Relaxed point defects in GaAl7N8 (Cm)

Each is one defect in a periodic cell, named by the atoms that it adds and removes. Nearby atoms may have rearranged, and its site needn't be the most stable one. Unless it was free, the lattice is the bulk crystal's, which may come from another functional.

O in place of one N atom (Al28Ga4N31O, charge -1), loosely relaxed in r2SCAN:
64
Lattice="-5.0091 -6.2308 -5.3956 5.0091 -6.2308 5.3956 -5.0095 -6.2308 5.397" pbc="T T T"
Al -5.009 -7.773 -2.729
N -4.376 -9.341 -1.868
Al -7.511 -9.352 -1.803
Al -2.486 -9.359 -1.801
N -4.405 -6.216 -1.812
Al -2.496 -6.237 -1.791
Al -2.511 -3.134 -1.799
N -6.911 -12.433 0.026
Ga -0.161 -12.326 0.005
Al 0.015 -9.462 0.049
N -6.889 -9.323 -0.038
Ga -4.956 -9.342 -0.023
N -1.915 -9.348 0.008
Al -5.006 -6.235 0.003
N -1.968 -6.239 0.01
Ga -0.013 -6.228 0.002
N -1.918 -3.145 0.008
Al -0.008 -3.094 -0.006
Al -2.438 -10.964 0.869
N -4.381 -10.935 0.928
N -4.389 -7.76 0.912
Al -2.498 -7.801 0.915
N 0.58 -7.802 0.902
Al -2.522 -4.685 0.911
N 0.598 -4.63 0.914
N 0.585 -1.564 0.896
Al -7.327 -10.844 0.96
O 1.052 -10.306 1.317
N -6.915 -14.023 2.713
Al -5.015 -14.039 2.743
N -1.902 -14.031 2.69
Al -4.95 -10.919 2.723
N -1.881 -10.898 2.7
Al 0.032 -10.872 2.703
Al -5.019 -7.807 2.691
N -1.907 -7.795 2.711
Al -0.012 -7.799 2.696
N -1.915 -4.676 2.702
Al -0.019 -4.666 2.688
N -6.823 -10.93 2.767
N -4.395 -6.277 3.526
Al 2.441 -6.271 3.549
N -4.406 -15.603 3.629
N -4.361 -12.481 3.57
Al -2.472 -12.47 3.591
N -4.406 -9.35 3.596
Al -2.511 -9.345 3.596
N 0.595 -9.319 3.643
Al -2.515 -6.236 3.615
N 0.542 -6.228 3.568
N 2.832 -6.347 5.332
N -1.905 -12.464 5.398
Ga -0.045 -9.35 5.438
N -1.991 -9.339 5.41
Al 0.043 -6.246 5.403
Al -2.531 -14.042 6.281
Al -2.521 -10.909 6.302
N 0.592 -10.945 6.334
Al -2.538 -7.76 6.305
Al 2.452 -7.845 6.3
N 0.562 -7.783 6.365
N -1.919 -14.05 8.068
N -1.913 -10.929 8.098
Al -0.005 -10.939 8.131

O in place of one N atom (Al28Ga4N31O, atomic moments summing to 0.6 μB), loosely relaxed in r2SCAN:
64
Lattice="-5.0091 -6.2308 -5.3956 5.0091 -6.2308 5.3956 -5.0095 -6.2308 5.397" pbc="T T T"
Al -5.004 -7.779 -2.719
N -4.374 -9.339 -1.856
Al -2.48 -9.356 -1.806
Al -7.51 -9.348 -1.811
N -4.403 -6.219 -1.815
Al -2.498 -6.236 -1.801
Al -2.485 -3.113 -1.793
N -6.919 -12.439 0.014
N -1.883 -9.361 0.007
N -6.935 -9.328 -0.019
Ga -4.987 -9.342 -0.022
Al -4.996 -6.229 -0.001
N -1.956 -6.238 0
N -1.903 -3.133 0.005
Al -7.393 -10.865 0.931
N -4.393 -10.933 0.918
Al -2.486 -10.938 0.878
N -4.386 -7.762 0.903
Al -2.494 -7.799 0.906
N 0.613 -7.801 0.916
Al -2.508 -4.681 0.906
N 0.613 -4.639 0.914
N 0.606 -1.589 0.901
O 0.843 -10.55 1.128
N -6.908 -14.02 2.703
Al -5.01 -14.025 2.715
N -1.896 -14.028 2.69
N -6.875 -10.91 2.727
Al -4.982 -10.912 2.706
N -1.872 -10.899 2.679
Al 0.022 -10.876 2.738
Al -5.006 -7.804 2.681
N -1.897 -7.795 2.7
Al -0.002 -7.785 2.698
N -1.902 -4.672 2.699
Al -0.004 -4.664 2.69
N -4.381 -6.261 3.528
N -4.406 -15.59 3.611
N -4.369 -12.468 3.558
Al -2.474 -12.465 3.583
N -4.409 -9.353 3.588
Al -2.509 -9.346 3.584
N 0.625 -9.323 3.589
Al -2.494 -6.233 3.598
N 0.563 -6.225 3.58
Al 2.462 -6.249 3.555
Al -4.99 -15.565 5.401
Ga -5.012 -12.453 5.391
N -1.894 -12.455 5.386
Al -5.005 -9.348 5.388
N -1.968 -9.341 5.389
Ga -0.02 -9.348 5.41
N 2.918 -6.301 5.353
Al 0.019 -6.237 5.396
Ga 4.901 -6.24 5.355
Al -2.5 -14.01 6.286
Al -2.504 -10.904 6.293
N 0.608 -10.937 6.323
Al -2.514 -7.776 6.297
N 0.581 -7.771 6.336
Al 2.47 -7.83 6.301
N -1.9 -14.029 8.076
N -1.904 -10.918 8.09
Al -0.001 -10.925 8.111

O in place of one N atom (Al28Ga4N31O, charge -3), loosely relaxed in r2SCAN:
64
Lattice="-5.0091 -6.2308 -5.3956 5.0091 -6.2308 5.3956 -5.0095 -6.2308 5.397" pbc="T T T"
Al -4.961 -7.791 -2.713
N -4.371 -9.362 -1.816
Al -2.486 -9.365 -1.798
Al -7.499 -9.346 -1.837
N -4.402 -6.229 -1.792
Al -2.494 -6.25 -1.787
Al -2.522 -3.142 -1.82
N -6.913 -9.317 -0.064
N -6.785 -12.45 0.011
Al 0.007 -9.468 0.013
Ga -4.981 -9.308 0.019
N -1.919 -9.34 0.009
N -1.968 -6.26 0.015
Ga -0.012 -6.217 -0.004
N -1.992 -3.201 -0.015
Al -0.059 -2.912 -0.032
Al -2.458 -10.952 0.871
Al -7.284 -10.884 0.914
Al -2.536 -7.804 0.928
N 0.579 -7.839 0.855
Al -2.538 -4.708 0.907
N 0.584 -4.589 0.853
N -4.461 -10.836 0.994
N -4.424 -7.734 0.967
N 0.847 -1.705 1.069
O 1.016 -10.479 1.151
Al 0.013 -10.956 2.593
Al -0.022 -7.826 2.639
Al -0.011 -4.638 2.631
Al -4.982 -14.053 2.739
N -1.876 -14.023 2.651
Al -4.973 -10.891 2.749
N -1.897 -10.899 2.701
N -1.9 -7.82 2.693
N -1.887 -4.645 2.67
N -6.849 -14.029 2.767
N -6.855 -10.937 2.755
Al -5.051 -7.747 2.846
N 0.476 -6.234 3.412
N 0.595 -9.371 3.537
Al 2.391 -6.271 3.521
N -4.244 -6.188 3.468
N -4.391 -15.614 3.622
N -4.357 -12.479 3.558
Al -2.471 -12.468 3.562
N -4.385 -9.351 3.606
Al -2.511 -9.351 3.598
Al -2.409 -6.223 3.614
Ga 4.72 -6.515 5.304
N 2.204 -6.225 5.317
N -1.923 -12.464 5.379
Al -0.014 -12.471 5.409
N -1.921 -9.362 5.377
Ga 0.004 -9.387 5.375
Al 0.271 -6.229 5.382
Al 2.499 -7.802 6.205
Al -2.539 -14.043 6.25
N 0.587 -10.964 6.314
Al -2.535 -10.882 6.272
Al -2.369 -7.78 6.323
N 0.552 -7.875 6.378
N -1.965 -14.05 8.03
N -1.905 -10.931 8.079
Al 0.019 -10.934 8.112

O in place of one N atom (Al28Ga4N31O, charge -2, atomic moments summing to 0.4 μB), loosely relaxed in r2SCAN:
64
Lattice="-5.0091 -6.2308 -5.3956 5.0091 -6.2308 5.3956 -5.0095 -6.2308 5.397" pbc="T T T"
Al -5.005 -7.714 -2.767
N -4.383 -9.321 -1.887
Al -7.498 -9.336 -1.813
Al -2.495 -9.349 -1.802
N -4.383 -6.228 -1.752
Al -2.494 -6.239 -1.778
Al -2.533 -3.153 -1.81
N -6.869 -9.315 -0.051
N -6.898 -12.434 0.026
Ga -4.942 -9.325 -0.035
N -1.945 -9.323 0.009
Al -5.007 -6.228 0.032
N -1.966 -6.231 0.023
Ga -0.014 -6.242 0.002
N -1.928 -3.147 0.005
Al -0.011 -3.105 -0.008
Ga -0.192 -12.23 0.115
Al -2.435 -10.95 0.881
N -4.387 -10.93 0.917
N -4.396 -7.756 0.936
Al -2.506 -7.79 0.928
N 0.57 -7.822 0.888
Al -2.534 -4.682 0.925
N 0.599 -4.645 0.908
N 0.618 -1.612 0.878
Al -7.303 -10.839 0.951
O 1.103 -10.256 1.304
Al 0.007 -10.975 2.594
N -6.907 -14.017 2.711
Al -5.008 -14.027 2.72
N -1.9 -14.018 2.681
Al -4.942 -10.916 2.717
N -1.933 -10.882 2.726
Al -5.025 -7.805 2.713
N -1.903 -7.797 2.718
Al -0.01 -7.829 2.687
N -1.906 -4.673 2.706
Al -0.012 -4.663 2.683
N -6.814 -10.938 2.766
N -4.376 -6.301 3.548
N -4.376 -15.556 3.594
N -4.364 -12.478 3.567
Al -2.475 -12.465 3.592
N -4.417 -9.354 3.599
N 0.576 -9.374 3.613
Al -2.519 -9.339 3.609
Al 2.444 -6.268 3.551
Al -2.514 -6.238 3.62
N 0.541 -6.239 3.551
N 2.81 -6.33 5.333
Al -5.003 -15.745 5.399
N -1.911 -12.47 5.405
Ga -0.034 -9.377 5.423
N -1.977 -9.346 5.412
Al 0.054 -6.246 5.388
Al -2.542 -14.056 6.279
Al -2.518 -10.908 6.304
Al -2.53 -7.769 6.3
N 0.563 -7.787 6.34
Al 2.456 -7.834 6.294
N 0.584 -10.946 6.382
N -1.93 -14.056 8.071
N -1.925 -10.924 8.1
Al -0.01 -10.94 8.219

O in place of one N atom (Al56Ga8N63O, charge +1), relaxed in r2SCAN:
128
Lattice="-10.0186 -6.2308 0.0014 10.0186 -6.2308 -0.0014 -0.0004 -6.2308 10.7927" pbc="T T T"
N -1.883 -9.36 0.01
N 3.033 -9.348 0.001
N -6.928 -6.227 0.007
Al -4.999 -6.234 0
N -1.96 -6.234 -0.001
N 3.104 -6.23 0.003
Al 5.007 -6.232 -0.001
N 8.075 -6.22 0.003
N -1.905 -3.113 0.004
Al 0.001 -3.126 0
N 3.049 -3.117 -0.001
Al -2.522 -10.899 0.909
O 0.637 -10.851 0.937
Al 2.581 -10.905 0.907
Al -7.499 -7.794 0.914
N -4.396 -7.759 0.922
Al -2.503 -7.79 0.912
N 0.617 -7.833 0.93
Al 2.512 -7.776 0.912
N 5.621 -7.755 0.921
Al 7.51 -7.798 0.913
N -4.407 -4.704 0.924
Al -2.506 -4.671 0.909
Al 2.505 -4.678 0.909
N 5.619 -4.707 0.922
N 0.611 -4.642 0.924
N 0.62 -1.58 0.931
N -1.878 -10.9 2.686
N 3.094 -10.907 2.697
N -6.907 -7.787 2.703
Al -5.005 -7.788 2.703
N -1.899 -7.791 2.702
Al -0.004 -7.78 2.707
N 3.112 -7.781 2.701
Al 5.012 -7.784 2.703
N 8.119 -7.793 2.7
Al -5.004 -4.675 2.707
N -1.903 -4.669 2.702
Al -0.003 -4.672 2.702
N 3.111 -4.677 2.7
Al 5.007 -4.675 2.704
Al -0.006 -1.567 2.711
Al -0.006 -10.898 2.752
N 0.63 -9.346 3.546
Al -2.49 -12.465 3.598
N 0.596 -12.457 3.581
Al 2.505 -12.471 3.598
Al -7.498 -9.35 3.6
N -4.414 -9.348 3.596
Al -2.515 -9.341 3.593
Al 2.53 -9.335 3.602
N 5.596 -9.347 3.596
Al 7.501 -9.349 3.596
N -4.391 -6.23 3.562
Al -2.493 -6.229 3.6
N 0.589 -6.23 3.598
Al 2.494 -6.227 3.595
N 5.639 -6.229 3.557
N 0.623 -3.116 3.56
N -1.9 -12.461 5.395
Al 0.004 -12.462 5.402
N 3.048 -12.461 5.394
Ga 5.004 -12.462 5.399
N -6.911 -9.346 5.399
Al -5.005 -9.348 5.399
N -1.955 -9.347 5.39
Ga -0.005 -9.345 5.401
N 3.105 -9.346 5.399
Al 5.013 -9.345 5.4
N 8.06 -9.346 5.394
Ga 10.012 -9.347 5.394
N -1.904 -6.231 5.4
Al 0.001 -6.23 5.397
N 3.053 -6.23 5.393
Ga 5.007 -6.229 5.395
Al -2.503 -14.016 6.302
N 0.613 -13.988 6.319
Al 2.508 -14.025 6.302
Al -7.51 -10.901 6.3
N -4.395 -10.872 6.321
Al -2.503 -10.907 6.303
N 0.614 -10.936 6.317
Al 2.509 -10.9 6.305
N 5.62 -10.872 6.321
Al 7.512 -10.907 6.299
N -4.397 -7.821 6.321
Al -2.504 -7.785 6.301
N 0.615 -7.755 6.319
Al 2.511 -7.789 6.301
N 5.622 -7.82 6.319
N 0.613 -4.706 6.32
N -1.897 -14.019 8.1
Al 0.001 -14.015 8.095
N 3.109 -14.023 8.098
N -6.908 -10.899 8.097
Al -5.005 -10.902 8.096
N -1.9 -10.908 8.097
Al -0.001 -10.907 8.098
N 3.109 -10.9 8.099
Al 5.009 -10.901 8.098
N 8.121 -10.908 8.096
Al -5.009 -7.79 8.098
N -1.897 -7.781 8.099
Al 0.001 -7.793 8.09
N 3.11 -7.792 8.098
Al 5.013 -7.791 8.096
Al -0.005 -4.672 8.087
Al -2.49 -15.579 8.989
N 0.595 -15.589 9.005
Al 2.503 -15.577 8.98
Al -7.483 -12.461 8.985
N -4.421 -12.462 8.996
Al -2.514 -12.462 8.988
N 0.624 -12.464 8.959
Al 2.52 -12.461 8.992
N 5.602 -12.461 8.995
Al 7.498 -12.459 8.978
N -4.388 -9.346 8.959
Al -2.489 -9.347 8.992
N 0.59 -9.344 8.995
Al 2.495 -9.347 8.988
N 5.637 -9.347 8.959
N 0.632 -6.22 8.964
Ga -0.034 -6.324 10.74
Al -0.004 -15.532 10.772
Ga -0.008 -12.458 10.79
Ga -5.009 -9.343 10.789
Ga 5.001 -9.347 10.789

O in place of one N atom (Al28Ga4N31O, charge +1), loosely relaxed in HSE06:
64
Lattice="-5.0091 -6.2308 -5.3956 5.0091 -6.2308 5.3956 -5.0095 -6.2308 5.397" pbc="T T T"
Al -5.008 -7.792 -2.691
Al -7.514 -9.345 -1.812
N -4.382 -9.342 -1.833
Al -2.483 -9.348 -1.803
N -4.409 -6.223 -1.819
Al -2.502 -6.236 -1.802
Al -2.478 -3.104 -1.797
N -6.929 -12.454 0.007
N -1.943 -12.448 0.005
N -1.884 -9.356 0.01
N -6.982 -9.347 0.002
Ga -5.014 -9.34 -0.004
Al -5 -6.227 -0.001
N -1.95 -6.231 -0.003
N -1.897 -3.109 0.002
Al -7.438 -10.903 0.907
N -4.408 -10.932 0.92
Al -2.519 -10.895 0.905
O 0.634 -10.849 0.93
N -4.391 -7.757 0.913
Al -2.496 -7.788 0.906
N 0.62 -7.826 0.924
Al -2.493 -4.667 0.904
N 0.621 -4.642 0.922
N 0.621 -1.574 0.923
N -6.901 -14.017 2.704
Al -5.001 -14.015 2.7
N -1.897 -14.021 2.701
N -6.922 -10.904 2.698
Al -5.007 -10.903 2.706
N -1.881 -10.897 2.684
Al -0.006 -10.897 2.749
Al -5.001 -7.789 2.691
N -1.897 -7.789 2.701
Al 0.002 -7.78 2.703
N -1.894 -4.667 2.701
Al 0.007 -4.67 2.701
N 0.631 -9.344 3.544
N -4.411 -15.585 3.606
N -4.382 -12.459 3.559
Al -2.484 -12.461 3.594
N -4.414 -9.344 3.595
Al -2.509 -9.34 3.59
N -4.379 -6.218 3.565
Al -2.476 -6.226 3.588
N 0.594 -6.229 3.602
Al 2.496 -6.223 3.584
Ga -5.043 -6.315 5.342
Al -5.013 -15.528 5.373
Ga -5.009 -12.454 5.395
N -1.897 -12.459 5.392
Al -5 -9.354 5.398
N -1.951 -9.344 5.389
Ga -0.001 -9.345 5.394
Al 0.002 -6.232 5.397
Al -2.493 -14.003 6.304
Al -2.494 -10.906 6.298
N 0.62 -10.931 6.31
Al -2.488 -7.791 6.305
N 0.615 -7.757 6.312
Al 2.507 -7.795 6.305
N -1.892 -14.008 8.099
N -1.895 -10.905 8.096
Al 0.001 -10.899 8.084

O in place of one N atom (Al28Ga4N31O, charge -1), loosely relaxed in HSE06:
64
Lattice="-5.0091 -6.2308 -5.3956 5.0091 -6.2308 5.3956 -5.0095 -6.2308 5.397" pbc="T T T"
Al -5.008 -7.769 -2.734
N -4.379 -9.339 -1.868
Al -7.509 -9.351 -1.808
Al -2.485 -9.359 -1.798
N -4.407 -6.216 -1.807
Al -2.499 -6.239 -1.792
Al -2.516 -3.133 -1.798
N -6.906 -12.432 0.025
Ga -0.143 -12.318 0.013
Al 0.012 -9.465 0.045
N -6.892 -9.326 -0.04
Ga -4.958 -9.341 -0.024
N -1.917 -9.344 0.009
N -1.97 -6.239 0.009
Ga -0.016 -6.233 0.002
N -1.919 -3.147 0.005
Al -0.01 -3.095 -0.004
Al -2.436 -10.96 0.865
N -4.381 -10.934 0.923
N -4.389 -7.759 0.908
Al -2.498 -7.8 0.918
N 0.581 -7.806 0.899
Al -2.52 -4.684 0.912
N 0.602 -4.635 0.907
N 0.588 -1.566 0.891
Al -7.335 -10.846 0.959
O 1.046 -10.299 1.32
N -6.918 -14.024 2.712
Al -5.018 -14.039 2.743
N -1.903 -14.027 2.689
Al -4.956 -10.917 2.718
N -1.885 -10.898 2.698
Al 0.028 -10.875 2.704
Al -5.018 -7.808 2.687
N -1.907 -7.796 2.715
Al -0.01 -7.798 2.695
N -1.914 -4.677 2.701
Al -0.017 -4.667 2.683
N -6.83 -10.929 2.766
N -4.395 -6.283 3.53
N -4.402 -15.601 3.627
N -4.364 -12.477 3.571
Al -2.472 -12.469 3.593
N -4.409 -9.351 3.598
Al -2.513 -9.346 3.596
N 0.588 -9.321 3.647
Al 2.442 -6.274 3.55
Al -2.513 -6.235 3.616
N 0.544 -6.227 3.565
N 2.852 -6.346 5.332
N -1.91 -12.467 5.4
Al -0.002 -12.461 5.403
Ga -0.046 -9.353 5.444
N -1.991 -9.337 5.41
Al 0.048 -6.247 5.401
Al -2.529 -14.045 6.282
Al -2.515 -10.909 6.304
N 0.594 -10.944 6.342
Al -2.535 -7.757 6.304
Al 2.457 -7.845 6.297
N 0.565 -7.785 6.367
N -1.918 -14.053 8.069
N -1.914 -10.929 8.102
Al -0.005 -10.941 8.139

O in place of one N atom (Al28Ga4N31O, atomic moments summing to 0.6 μB), loosely relaxed in HSE06:
64
Lattice="-5.0091 -6.2308 -5.3956 5.0091 -6.2308 5.3956 -5.0095 -6.2308 5.397" pbc="T T T"
Al -5.003 -7.778 -2.719
N -4.374 -9.34 -1.855
Al -2.477 -9.354 -1.806
Al -7.507 -9.344 -1.814
N -4.401 -6.216 -1.817
Al -2.496 -6.235 -1.803
Al -2.488 -3.113 -1.795
N -6.928 -12.438 0.012
N -1.883 -9.361 0.006
N -6.935 -9.329 -0.021
Ga -4.989 -9.342 -0.023
Al -4.997 -6.229 -0.004
N -1.955 -6.237 -0.002
N -1.905 -3.131 0.002
Al -7.407 -10.863 0.932
N -4.392 -10.933 0.915
Al -2.485 -10.932 0.882
N -4.384 -7.764 0.9
Al -2.491 -7.799 0.905
N 0.612 -7.792 0.911
Al -2.506 -4.677 0.904
N 0.615 -4.637 0.912
N 0.609 -1.596 0.901
O 0.838 -10.521 1.141
N -6.908 -14.019 2.703
Al -5.009 -14.024 2.714
N -1.896 -14.024 2.687
N -6.876 -10.91 2.726
Al -4.982 -10.91 2.703
N -1.873 -10.901 2.681
Al 0.021 -10.872 2.738
Al -5.006 -7.807 2.676
N -1.897 -7.795 2.7
Al 0 -7.784 2.697
N -1.904 -4.67 2.697
Al -0.004 -4.666 2.688
N -4.381 -6.263 3.52
N -4.402 -15.588 3.614
N -4.369 -12.466 3.558
Al -2.471 -12.465 3.585
N -4.407 -9.353 3.588
Al -2.507 -9.346 3.583
N 0.621 -9.322 3.6
Al 2.463 -6.25 3.557
Al -2.492 -6.232 3.593
N 0.565 -6.224 3.582
Ga 4.912 -6.259 5.346
Al -4.991 -15.56 5.405
N -1.894 -12.456 5.388
Ga -5.012 -12.448 5.391
Al -5.007 -9.35 5.388
N -1.967 -9.342 5.39
Ga -0.02 -9.347 5.416
N 2.938 -6.293 5.355
Al 0.013 -6.236 5.395
Al -2.5 -14.01 6.285
Al -2.501 -10.905 6.295
N 0.609 -10.937 6.324
Al -2.51 -7.776 6.298
N 0.585 -7.767 6.334
Al 2.475 -7.826 6.298
N -1.901 -14.029 8.075
N -1.905 -10.919 8.093
Al -0.002 -10.92 8.112

O in place of one N atom (Al28Ga4N31O, charge -3), relaxed in HSE06:
64
Lattice="-5.0091 -6.2308 -5.3956 5.0091 -6.2308 5.3956 -5.0095 -6.2308 5.397" pbc="T T T"
Al -4.958 -7.788 -2.717
N -4.374 -9.36 -1.814
Al -2.486 -9.365 -1.799
Al -7.498 -9.345 -1.843
N -4.401 -6.228 -1.791
Al -2.496 -6.25 -1.784
Al -2.525 -3.14 -1.819
N -6.917 -9.32 -0.067
N -6.79 -12.452 0.01
Ga -4.986 -9.31 0.018
N -1.912 -9.345 0.009
N -1.965 -6.263 0.017
Ga -0.011 -6.212 -0.004
N -1.993 -3.206 -0.015
Al -0.062 -2.913 -0.032
N 0.578 -7.829 0.849
Al -2.463 -10.951 0.873
Al -7.294 -10.886 0.913
Al -2.537 -7.808 0.929
Al -2.54 -4.711 0.909
N 0.584 -4.594 0.851
N -4.465 -10.835 0.994
N -4.424 -7.74 0.962
N 0.851 -1.711 1.065
O 1.006 -10.463 1.152
N -1.875 -14.021 2.65
Al 0.014 -10.956 2.596
Al -0.018 -7.827 2.638
Al -0.007 -4.638 2.629
Al -4.982 -14.051 2.739
Al -4.976 -10.89 2.747
N -1.895 -10.9 2.698
N -1.897 -7.823 2.693
N -1.884 -4.645 2.67
N -6.85 -14.027 2.769
N -6.862 -10.938 2.753
Al -5.051 -7.747 2.845
N 0.479 -6.235 3.414
N 0.592 -9.371 3.545
Al 2.393 -6.271 3.52
N -4.242 -6.195 3.474
N -4.39 -15.614 3.62
N -4.36 -12.477 3.56
Al -2.47 -12.468 3.562
N -4.386 -9.351 3.606
Al -2.511 -9.354 3.596
Al -2.406 -6.225 3.611
Ga 4.741 -6.499 5.32
N 2.206 -6.226 5.319
Al -4.999 -15.681 5.405
N -1.922 -12.464 5.378
Al -0.013 -12.474 5.411
N -1.917 -9.365 5.374
Ga 0.004 -9.389 5.378
Al 0.273 -6.227 5.384
Al -2.54 -14.043 6.247
Al 2.499 -7.806 6.204
N 0.584 -10.965 6.318
Al -2.537 -10.882 6.271
Al -2.365 -7.784 6.323
N 0.551 -7.876 6.378
N -1.964 -14.051 8.026
N -1.906 -10.929 8.079
Al 0.019 -10.941 8.119

O in place of one N atom (Al28Ga4N31O, charge -2, atomic moments summing to 0.4 μB), loosely relaxed in HSE06:
64
Lattice="-5.0091 -6.2308 -5.3956 5.0091 -6.2308 5.3956 -5.0095 -6.2308 5.397" pbc="T T T"
Al -5.004 -7.725 -2.763
N -4.384 -9.332 -1.881
Al -2.495 -9.352 -1.797
Al -7.495 -9.338 -1.817
N -4.387 -6.231 -1.757
Al -2.497 -6.242 -1.782
N -6.872 -9.32 -0.052
N -6.895 -12.436 0.022
Ga -4.945 -9.324 -0.035
N -1.944 -9.326 0.015
Al -5.009 -6.231 0.029
N -1.967 -6.231 0.02
Ga -0.016 -6.24 0
N -1.931 -3.145 0.001
Al -0.014 -3.101 -0.004
Ga -0.18 -12.241 0.116
N -4.399 -10.928 0.918
Al -2.45 -10.947 0.882
N -4.394 -7.759 0.933
Al -2.503 -7.79 0.931
N 0.575 -7.812 0.884
Al -2.531 -4.68 0.923
N 0.601 -4.645 0.9
N 0.62 -1.615 0.884
Al -7.306 -10.844 0.95
O 1.099 -10.256 1.301
Al 0.007 -10.969 2.601
N -6.907 -14.023 2.715
Al -5.007 -14.034 2.723
N -1.902 -14.013 2.683
Al -4.946 -10.913 2.721
N -1.935 -10.882 2.722
Al -5.021 -7.8 2.713
N -1.899 -7.799 2.721
Al -0.005 -7.826 2.682
N -1.906 -4.676 2.704
Al -0.012 -4.666 2.676
N -6.819 -10.938 2.765
N -4.376 -6.294 3.547
N -4.374 -15.565 3.596
N -4.369 -12.478 3.566
Al -2.478 -12.461 3.595
N -4.417 -9.351 3.602
N 0.574 -9.364 3.621
Al 2.473 -9.382 3.584
Al -2.519 -9.34 3.61
Al 2.447 -6.268 3.552
Al -2.514 -6.239 3.619
N 0.545 -6.238 3.551
N 2.826 -6.327 5.336
Al -5.003 -15.735 5.402
N -1.912 -12.473 5.405
Ga -0.036 -9.373 5.426
N -1.978 -9.341 5.415
Al 0.056 -6.244 5.387
Al -2.539 -14.058 6.281
Al -2.514 -10.91 6.301
Al -2.528 -7.764 6.305
N 0.565 -7.784 6.342
Al 2.459 -7.834 6.295
N 0.586 -10.945 6.369
N -1.927 -14.057 8.073
N -1.925 -10.924 8.1
Al -0.008 -10.942 8.205
